Relaxed surfaces of PbSn2Po3 (I4/mmm)

Miller indices refer to the conventional cell with roughly a = 4.6 Å, c = 19.6 Å. A slab's termination, or an adsorbate's site, needn't be the most stable one. Unless it was free, the lattice is the bulk crystal's, which may come from another functional.

A (001) slab (2 Pb, 6 Po and 4 Sn atoms), relaxed in r2SCAN+rVV10 with the first 4 atoms held:
12
Lattice="4.6098 0 0 0 4.6098 0 0 0 30.8071" pbc="T T F"
Po 0 0 13.819
Sn 2.305 2.305 13.763
Sn 0 0 17.044
Po 2.305 2.305 16.988
Po 0 0 7.159
Sn 2.305 2.305 7.454
Pb 0 0 10.333
Po 2.305 2.305 10.504
Po 0 0 20.303
Pb 2.305 2.305 20.474
Sn 0 0 23.353
Po 2.305 2.305 23.648

A (310) slab (8 Pb, 24 Po and 16 Sn atoms), relaxed in r2SCAN+rVV10 with the first 24 atoms held:
48
Lattice="12.1957 0 0 3.4837 11.6876 0 0 0 24.6241" pbc="T T F"
Sn 3.476 0.773 10.125
Po 6.061 2.7 10.125
Pb 8.711 4.675 10.125
Po 11.36 6.65 10.125
Sn 13.946 8.577 10.125
Po 4.355 10.519 10.125
Pb 11.325 1.169 11.583
Po 1.778 3.144 11.583
Sn 4.364 5.071 11.583
Po 6.968 7.013 11.583
Sn 9.573 8.954 11.583
Po 12.159 10.881 11.583
Sn 6.978 1.565 13.041
Po 9.582 3.506 13.041
Sn 12.187 5.448 13.041
Po 2.577 7.375 13.041
Pb 5.226 9.35 13.041
Po 7.875 11.325 13.041
Po 0 0 14.499
Sn 2.605 1.941 14.499
Po 5.19 3.869 14.499
Pb 7.84 5.844 14.499
Po 10.489 7.819 14.499
Sn 13.075 9.746 14.499
Po 7.923 5.732 7.205
Po 2.74 1.858 7.325
Po 13.117 9.593 7.325
Pb 12.165 0.041 7.432
Sn 5.221 4.005 7.545
Sn 10.35 7.828 7.545
Po 10.464 2.324 8.59
Sn 8.086 0.119 8.72
Sn 13.255 3.973 8.72
Po 3.468 6.188 8.709
Pb 6.278 7.939 8.666
Po 8.759 10.132 8.709
Po 7.792 0.387 15.915
Po 13.083 4.331 15.915
Sn 3.295 6.546 15.905
Sn 8.465 10.399 15.905
Pb 10.273 2.58 15.958
Po 6.087 8.195 16.034
Sn 6.201 2.691 17.079
Sn 11.329 6.514 17.079
Pb 4.385 10.478 17.192
Po 3.434 0.926 17.299
Po 13.811 8.661 17.299
Po 8.627 4.787 17.419

A (101) slab (3 Pb, 9 Po and 6 Sn atoms), relaxed in r2SCAN+rVV10 with the first 6 atoms held:
18
Lattice="4.6098 0 0 -2.3049 10.046 0 0 0 27.1405" pbc="T T F"
Sn 0 5.298 11.697
Po 0 8.46 12.442
Sn 2.305 1.575 13.187
Po 2.305 4.714 13.927
Pb 2.305 7.931 14.686
Po 0 1.101 15.444
Sn 0.004 6.362 7.32
Po 0.006 9.318 7.702
Sn 2.309 2.45 8.676
Po 2.308 5.628 9.227
Pb 2.308 8.958 9.921
Po 0.002 2.096 10.658
Sn -0.002 4.171 16.528
Po -0.002 7.344 17.068
Sn 2.3 0.689 17.952
Po 2.301 3.682 18.494
Pb 2.302 7.325 19.192
Po -0.005 0.249 19.925

A (110) slab (5 Pb, 15 Po and 10 Sn atoms), relaxed in r2SCAN+rVV10 with the first 6 atoms held:
30
Lattice="6.5192 0 0 -3.2596 9.7781 0 0 0 27.4584" pbc="T T F"
Pb 0 0 13.729
Po 3.26 0 13.729
Sn 3.26 3.249 13.729
Po 0 3.304 13.729
Sn 0 6.53 13.729
Po 3.26 6.474 13.729
Po 3.26 0 7.099
Pb 0 0 7.35
Po 0 3.308 7.252
Po 3.26 6.47 7.252
Sn 3.26 3.23 7.445
Sn 0 6.548 7.445
Pb 3.26 0 10.308
Sn 0 3.241 10.35
Sn 3.26 6.537 10.35
Po 0 0 10.462
Po 3.26 3.294 10.485
Po 0 6.484 10.485
Po 0 0 16.997
Po 3.26 3.294 16.973
Po 0 6.484 16.973
Sn 0 3.241 17.108
Sn 3.26 6.537 17.108
Pb 3.26 0 17.15
Sn 3.26 3.23 20.013
Sn 0 6.548 20.013
Pb 0 0 20.109
Po 0 3.308 20.206
Po 3.26 6.47 20.206
Po 3.26 0 20.36

A (103) slab (8 Pb, 24 Po and 16 Sn atoms), relaxed in r2SCAN+rVV10 with the first 18 atoms held:
48
Lattice="9.2195 0 0 -2.3049 11.9759 0 0 0 29.4876" pbc="T T F"
Po 0 10.607 12.836
Po 4.61 10.607 12.836
Po 0 2.66 12.862
Po 4.61 2.66 12.862
Po 2.305 6.689 12.888
Po 6.915 6.689 12.888
Pb 2.305 1.33 14.744
Pb 6.915 1.33 14.744
Sn 0 5.313 14.738
Sn 4.61 5.313 14.738
Sn 2.305 9.322 14.75
Sn 6.915 9.322 14.75
Po 0 -0.001 16.626
Po 4.61 -0.001 16.626
Po 0 7.946 16.6
Po 4.61 7.946 16.6
Po 2.305 4.028 16.652
Po 6.915 4.028 16.652
Sn -0.002 2.558 7.634
Pb 2.334 6.695 7.558
Sn -0.061 10.558 7.626
Po -0.099 5.328 8.947
Po 6.905 1.276 9.045
Po 4.652 5.405 9.047
Po 2.381 1.266 9.069
Po 6.865 9.3 9.087
Po 2.301 9.387 9.137
Sn 6.831 11.937 10.771
Pb 2.301 4.148 10.875
Sn -0.112 8.108 10.906
Pb 6.932 3.835 11
Sn 4.655 7.781 11.057
Sn 2.333 11.973 11.243
Pb -0.027 10.62 18.33
Sn -0.046 2.842 18.411
Sn 6.897 6.859 18.43
Sn 4.733 2.497 18.551
Sn 2.284 6.537 18.573
Pb 4.669 10.647 18.762
Po 0.014 5.28 20.343
Po 2.312 1.34 20.41
Po 6.954 1.409 20.442
Po 4.652 5.294 20.354
Po 6.987 9.233 20.476
Po 2.169 9.337 20.55
Sn 2.293 4.04 21.828
Sn 4.678 0.113 21.892
Pb 4.611 7.982 21.933
